Relaxed structures: Fe9Ge

A uniaxial stress strained Fe9Ge along [001]. Positive strain is tensile. The atoms and the rest of the lattice relaxed, so that the only stress is the imposed one.

Fe9Ge (C2/m), +0.8% uniaxial strain along [001], spin-polarized, relaxed in PBEsol (Quantum ESPRESSO):
{"group": "C2/m", "cell": {"a": 11.942, "b": 3.972, "c": 4.918, "beta": 105.86}, "sites": [["Fe", "2a", 0, 0, 0], ["Fe", "4i", 0.0999, 0.5, 0.8961], ["Fe", "4i", 0.103, 0.5, 0.3964], ["Fe", "4i", 0.1993, 0, 0.3011], ["Fe", "4i", 0.2026, 0, 0.806], ["Ge", "2c", 0, 0, 0.5]]}

Fe9Ge (C2/m), +1.6% uniaxial strain along [001], spin-polarized, relaxed in PBEsol (Quantum ESPRESSO):
{"group": "C2/m", "cell": {"a": 11.93, "b": 3.966, "c": 4.957, "beta": 105.99}, "sites": [["Fe", "2a", 0, 0, 0], ["Fe", "4i", 0.0999, 0.5, 0.8961], ["Fe", "4i", 0.103, 0.5, 0.3961], ["Fe", "4i", 0.1994, 0, 0.3012], ["Fe", "4i", 0.2026, 0, 0.8061], ["Ge", "2c", 0, 0, 0.5]]}

Fe9Ge (C2/m), +2.4% uniaxial strain along [001], spin-polarized, relaxed in PBEsol (Quantum ESPRESSO):
{"group": "C2/m", "cell": {"a": 11.918, "b": 3.961, "c": 4.996, "beta": 106.13}, "sites": [["Fe", "2a", 0, 0, 0], ["Fe", "4i", 0.1, 0.5, 0.8962], ["Fe", "4i", 0.1029, 0.5, 0.3959], ["Fe", "4i", 0.1994, 0, 0.3013], ["Fe", "4i", 0.2026, 0, 0.8062], ["Ge", "2c", 0, 0, 0.5]]}

Fe9Ge (C2/m), +2.4% uniaxial strain along [001], other dimensions held, spin-polarized, relaxed in PBEsol (Quantum ESPRESSO):
{"group": "C2/m", "cell": {"a": 11.975, "b": 3.978, "c": 4.996, "beta": 106.09}, "sites": [["Fe", "2a", 0, 0, 0], ["Fe", "4i", 0.1, 0.5, 0.8961], ["Fe", "4i", 0.1029, 0.5, 0.3957], ["Fe", "4i", 0.1994, 0, 0.3012], ["Fe", "4i", 0.2026, 0, 0.8063], ["Ge", "2c", 0, 0, 0.5]]}
